Relaxed surfaces of As2Se3 (C2/m)

Miller indices refer to the conventional cell with roughly a = 13.6 Å, b = 3.8 Å, c = 9.4 Å, beta = 95.5°. A slab's termination, or an adsorbate's site, needn't be the most stable one. Unless it was free, the lattice is the bulk crystal's, which may come from another functional.

A (100) slab (8 As and 12 Se atoms), relaxed in r2SCAN+D4:
20
Lattice="3.7314 0 0 0 9.5405 0 0 0 26.6688" pbc="T T F"
Se 0 5.698 6.944
As 1.866 4.45 8.065
Se 1.866 8.906 8.296
As 0 7.353 9.293
Se 0 2.301 9.602
Se 1.866 5.545 10.21
As 1.866 0.524 10.534
Se 0 8.502 11.53
As 0 3.439 11.73
Se 1.866 2.181 12.86
Se 1.866 6.245 13.808
As 0 4.987 14.939
Se 0 9.465 15.139
As 1.866 7.902 16.135
Se 1.866 2.881 16.459
Se 0 6.124 17.066
As 0 1.073 17.376
Se 1.866 9.061 18.373
As 1.866 3.976 18.603
Se 0 2.728 19.724

A (401) slab (16 As and 24 Se atoms), relaxed in r2SCAN+D4:
40
Lattice="3.7314 0 0 -1.8657 20.7994 0 0 0 26.9403" pbc="T T F"
Se 0 1.014 6.925
Se 1.866 4.502 7.147
Se 0 7.759 7.461
As 1.866 0.216 8.395
As 0 3.369 8.615
As 1.866 6.33 8.845
As 0 9.397 9.171
Se 1.866 1.957 10.065
Se 1.866 12.784 10.086
Se 0 5.188 10.335
Se 0 16.279 10.291
Se 1.866 8.595 10.63
Se 1.866 19.483 10.557
As 0 11.979 11.565
As 1.866 15.14 11.746
As 0 18.114 12.016
As 0 0.46 12.193
Se 0 13.736 13.209
Se 1.866 3.796 13.264
Se 0 7.274 13.468
Se 1.866 16.966 13.473
Se 1.866 10.505 13.732
Se 0 20.444 13.677
As 0 2.981 14.748
As 1.866 6.126 14.925
As 0 9.101 15.194
As 1.866 12.261 15.376
Se 0 15.645 16.311
Se 0 4.757 16.384
Se 1.866 7.961 16.649
Se 1.866 19.053 16.606
Se 1.866 1.484 16.875
Se 0 11.456 16.854
As 1.866 14.843 17.769
As 0 17.91 18.096
As 0 0.072 18.325
As 1.866 3.225 18.546
Se 1.866 16.482 19.479
Se 0 19.739 19.793
Se 0 2.427 20.016

A (201) slab (12 As and 18 Se atoms), relaxed in r2SCAN+D4:
30
Lattice="3.7314 0 0 -1.8657 12.2031 0 0 0 28.6614" pbc="T T F"
Se 1.866 0.323 6.973
Se 1.866 9.291 7.505
As 1.866 2.343 8.212
Se 0 5.859 8.198
As 1.866 11.497 8.672
As 0 8.575 9.215
Se 0 1.938 9.826
As 1.866 5.466 9.829
Se 0 10.777 10.407
Se 1.866 7.583 10.981
Se 0 4.595 12.303
Se 1.866 1.402 12.888
As 0 6.72 13.449
Se 1.866 10.209 13.574
As 1.866 3.629 14.07
As 0 0.679 14.592
Se 1.866 6.303 15.087
As 0 9.792 15.212
Se 0 2.906 15.774
Se 0 11.917 16.358
Se 1.866 8.929 17.68
Se 0 5.735 18.255
Se 1.866 2.37 18.836
As 1.866 11.046 18.832
As 0 7.936 19.446
As 1.866 5.014 19.99
As 0 1.965 20.45
Se 0 10.653 20.463
Se 1.866 7.221 21.156
Se 0 3.986 21.688

A (40-1) slab (16 As and 24 Se atoms), relaxed in r2SCAN+D4:
40
Lattice="3.7314 0 0 1.8657 19.7504 0 0 0 31.4589" pbc="T T F"
Se 3.731 10.008 6.926
As 1.866 8.467 7.539
Se 1.866 12.43 9.336
As 3.731 10.609 9.764
Se 1.866 8.605 9.894
Se 3.731 18.856 10.224
As 1.866 17.3 10.852
Se 3.731 14.742 11.564
As 1.866 12.757 11.819
Se 3.731 10.941 12.234
Se 3.731 1.666 12.602
As 3.731 19.612 13
Se 1.866 17.599 13.24
Se 1.866 8.103 13.593
As 3.731 15.088 13.956
As 3.731 6.537 14.207
Se 1.866 13.53 14.599
Se 1.866 3.972 14.86
As 3.731 1.979 15.102
Se 1.866 0.17 15.496
Se 3.731 10.633 15.963
As 1.866 8.824 16.357
Se 3.731 6.83 16.599
Se 1.866 17.023 16.86
As 1.866 4.266 17.252
As 3.731 15.465 17.503
Se 3.731 2.699 17.866
Se 1.866 12.954 18.219
As 3.731 10.941 18.459
Se 1.866 9.136 18.857
Se 3.731 19.612 19.225
As 1.866 17.796 19.64
Se 3.731 15.81 19.895
As 1.866 13.252 20.607
Se 3.731 11.697 21.235
Se 3.731 2.197 21.565
As 1.866 0.194 21.695
Se 1.866 18.123 22.123
As 3.731 2.336 23.92
Se 1.866 0.794 24.533

A (101) slab (12 As and 18 Se atoms), relaxed in r2SCAN+D4:
30
Lattice="3.7314 0 0 0 17.3588 0 0 0 26.7894" pbc="T T F"
Se 1.866 16.188 6.922
As 1.866 1.129 7.487
Se 0 13.275 8.431
As 0 15.731 8.853
Se 0 1.242 9.144
Se 1.866 10.224 10.2
As 1.866 13.127 10.286
Se 0 4.624 10.716
Se 1.866 15.591 10.724
As 0 6.929 11.289
As 0 10.383 11.87
Se 1.866 1.704 12.26
Se 0 12.76 12.269
As 1.866 4.161 12.65
Se 1.866 7.044 12.947
Se 0 16.066 13.843
As 0 1.591 14.139
Se 0 4.047 14.53
Se 1.866 10.351 14.52
As 1.866 12.727 14.919
As 1.866 16.181 15.5
Se 1.866 1.128 16.074
Se 0 7.52 16.066
As 0 9.983 16.504
Se 0 12.887 16.59
Se 1.866 4.509 17.645
As 1.866 7.379 17.936
Se 1.866 9.836 18.358
As 0 4.622 19.303
Se 0 6.922 19.867
